Relaxed structures from a DFT study of SiH3Br adsorbed on Si-terminated Mo3Si(110)

They can include metastable forms and reference structures, such as a clean host or a free molecule. Learned potentials proposed many of the starting structures, and made any amorphous part.

A slab (BrH3Mo48Si25), relaxed in rev-vdW-DF2 with the first 32 atoms held:
77
Lattice="11.9807 0 0 -3.9936 11.2955 0 0 0 22.5" pbc="T T F"
Si 5.99 0 6
Si 9.984 1.412 6
Si 1.997 2.824 6
Si 5.99 4.236 6
Si -1.997 5.648 6
Si 1.997 7.06 6
Si 5.99 8.472 6
Si -1.997 9.884 6
Mo 0.499 0.706 6.865
Mo 3.494 0.706 6.865
Mo -0.499 3.53 6.865
Mo 8.486 3.53 6.865
Mo 4.493 6.354 6.865
Mo 7.488 6.354 6.865
Mo 0.499 9.178 6.865
Mo 3.494 9.178 6.865
Mo 7.987 0.706 7.729
Mo 5.99 2.118 7.729
Mo 3.994 3.53 7.729
Mo 1.997 4.942 7.729
Mo 0 6.354 7.729
Mo -1.997 7.766 7.729
Mo 7.987 9.178 7.729
Mo 5.99 10.589 7.729
Mo 1.498 2.118 8.594
Mo 10.483 2.118 8.594
Mo 6.489 4.942 8.594
Mo 9.485 4.942 8.594
Mo 2.496 7.766 8.594
Mo 5.491 7.766 8.594
Mo -1.498 10.589 8.594
Mo 1.498 10.589 8.594
Si 0.018 0.008 9.442
Si 3.975 1.404 9.44
Si 7.994 2.829 9.427
Si -0.007 4.227 9.444
Si 3.995 5.66 9.438
Si 7.987 7.046 9.438
Si 0.004 8.477 9.441
Si 3.987 9.878 9.426
Mo 9.427 0.618 10.319
Mo 6.547 0.792 10.318
Mo 5.424 3.44 10.313
Mo 2.52 3.631 10.321
Mo 1.414 6.291 10.307
Mo -1.418 6.413 10.321
Mo -2.523 9.076 10.321
Mo 6.556 9.265 10.315
Mo 7.966 4.918 11.143
Mo 5.99 6.353 11.149
Mo 4.012 7.787 11.144
Mo 1.997 0.707 11.173
Mo -0.006 2.108 11.17
Mo 9.978 3.51 11.16
Mo 2 9.193 11.161
Mo 0.005 10.599 11.167
Mo 4.438 2.067 12.116
Mo 7.531 2.18 12.104
Mo 3.554 5.029 12.075
Mo 8.422 7.679 12.077
Mo 4.449 10.525 12.102
Mo 7.54 10.639 12.12
Mo -0.398 7.857 12.247
Mo 0.411 4.87 12.255
Si 9.958 5.698 12.648
Si 2.028 7.012 12.637
Si 6.032 0.072 12.692
Si 9.941 1.34 12.694
Si 2.036 2.908 12.7
Si 5.939 4.169 12.682
Si 6.041 8.536 12.688
Si -2.04 9.808 12.694
H 0.519 4.772 14.077
H -0.534 7.968 14.057
Si -0.028 6.363 14.341
H -1.055 6.087 15.385
Br 1.774 6.916 15.709

A slab (BrH3Mo48Si25), relaxed in rev-vdW-DF2 with the first 32 atoms held:
77
Lattice="11.9807 0 0 -3.9936 11.2955 0 0 0 22.5" pbc="T T F"
Si 5.99 0 6
Si 9.984 1.412 6
Si 1.997 2.824 6
Si 5.99 4.236 6
Si -1.997 5.648 6
Si 1.997 7.06 6
Si 5.99 8.472 6
Si -1.997 9.884 6
Mo 0.499 0.706 6.865
Mo 3.494 0.706 6.865
Mo -0.499 3.53 6.865
Mo 8.486 3.53 6.865
Mo 4.493 6.354 6.865
Mo 7.488 6.354 6.865
Mo 0.499 9.178 6.865
Mo 3.494 9.178 6.865
Mo 7.987 0.706 7.729
Mo 5.99 2.118 7.729
Mo 3.994 3.53 7.729
Mo 1.997 4.942 7.729
Mo 0 6.354 7.729
Mo -1.997 7.766 7.729
Mo 7.987 9.178 7.729
Mo 5.99 10.589 7.729
Mo 1.498 2.118 8.594
Mo 10.483 2.118 8.594
Mo 6.489 4.942 8.594
Mo 9.485 4.942 8.594
Mo 2.496 7.766 8.594
Mo 5.491 7.766 8.594
Mo -1.498 10.589 8.594
Mo 1.498 10.589 8.594
Si 0.003 0.008 9.426
Si 3.982 1.407 9.438
Si 7.989 2.844 9.44
Si -0.004 4.23 9.441
Si 3.999 5.657 9.444
Si 7.986 7.04 9.442
Si 0.013 8.476 9.437
Si 3.991 9.875 9.427
Mo 9.423 0.623 10.318
Mo 6.552 0.799 10.313
Mo 5.404 3.474 10.321
Mo 2.526 3.63 10.307
Mo 1.469 6.259 10.321
Mo -1.411 6.412 10.321
Mo -2.556 9.085 10.315
Mo 6.553 9.261 10.319
Mo 1.983 0.682 11.144
Mo 2.012 9.205 11.143
Mo 0.001 10.59 11.149
Mo -0.013 2.109 11.161
Mo 9.977 3.521 11.167
Mo 7.986 4.941 11.174
Mo 5.998 6.363 11.17
Mo 4.01 7.777 11.16
Mo 4.431 2.032 12.075
Mo 7.518 2.187 12.117
Mo 8.457 7.7 12.12
Mo -0.438 7.855 12.076
Mo 4.449 10.528 12.103
Mo 7.535 10.652 12.102
Mo 0.448 4.817 12.248
Mo 3.534 5.05 12.255
Si 2.052 2.81 12.638
Si 1.941 7.068 12.648
Si 6.036 0.071 12.682
Si 9.93 1.348 12.692
Si 5.925 4.17 12.7
Si -1.94 5.713 12.695
Si 6.045 8.536 12.694
Si -2.04 9.814 12.688
H 0.297 4.912 14.057
H 3.661 4.98 14.077
Si 1.979 4.965 14.343
H 1.897 6.033 15.382
Br 2.059 3.093 15.721

A slab (BrH3Mo48Si25), relaxed in rev-vdW-DF2 with the first 32 atoms held:
77
Lattice="11.9807 0 0 -3.9936 11.2955 0 0 0 22.5" pbc="T T F"
Si 5.99 0 6
Si 9.984 1.412 6
Si 1.997 2.824 6
Si 5.99 4.236 6
Si -1.997 5.648 6
Si 1.997 7.06 6
Si 5.99 8.472 6
Si -1.997 9.884 6
Mo 0.499 0.706 6.865
Mo 3.494 0.706 6.865
Mo -0.499 3.53 6.865
Mo 8.486 3.53 6.865
Mo 4.493 6.354 6.865
Mo 7.488 6.354 6.865
Mo 0.499 9.178 6.865
Mo 3.494 9.178 6.865
Mo 7.987 0.706 7.729
Mo 5.99 2.118 7.729
Mo 3.994 3.53 7.729
Mo 1.997 4.942 7.729
Mo 0 6.354 7.729
Mo -1.997 7.766 7.729
Mo 7.987 9.178 7.729
Mo 5.99 10.589 7.729
Mo 1.498 2.118 8.594
Mo 10.483 2.118 8.594
Mo 6.489 4.942 8.594
Mo 9.485 4.942 8.594
Mo 2.496 7.766 8.594
Mo 5.491 7.766 8.594
Mo -1.498 10.589 8.594
Mo 1.498 10.589 8.594
Si 0.01 0.01 9.427
Si 3.988 1.407 9.444
Si 7.987 2.838 9.439
Si -0.002 4.228 9.435
Si 7.977 7.051 9.429
Si 0.02 8.479 9.446
Si 3.979 9.879 9.432
Si 4.007 5.65 9.451
Mo 9.419 0.62 10.313
Mo 6.523 0.804 10.318
Mo 5.408 3.46 10.326
Mo 2.576 3.596 10.306
Mo 1.485 6.25 10.331
Mo -1.435 6.446 10.312
Mo -2.55 9.093 10.316
Mo 6.553 9.267 10.316
Mo -0.014 2.102 11.145
Mo 9.978 3.53 11.149
Mo 7.994 4.955 11.147
Mo 4.015 7.79 11.138
Mo 1.996 0.702 11.163
Mo 5.994 6.369 11.162
Mo 2.003 9.183 11.171
Mo -0.002 10.586 11.171
Mo 7.54 2.207 12.087
Mo 0.407 4.842 12.052
Mo 8.442 7.708 12.104
Mo -0.46 7.82 12.122
Mo 4.454 10.538 12.116
Mo 7.534 10.659 12.094
Mo 4.395 1.997 12.196
Mo 3.59 5.034 12.302
Si 1.996 2.917 12.638
Si 6.057 0.065 12.68
Si 9.93 1.352 12.683
Si 5.982 4.183 12.671
Si -1.961 5.714 12.684
Si 1.933 7.012 12.676
Si 6.032 8.539 12.69
Si -2.041 9.819 12.693
H 3.056 6.032 13.74
Si 3.738 4.335 14.715
Br 4.217 1.984 14.958
H 2.52 4.397 15.589
H 4.87 4.834 15.564
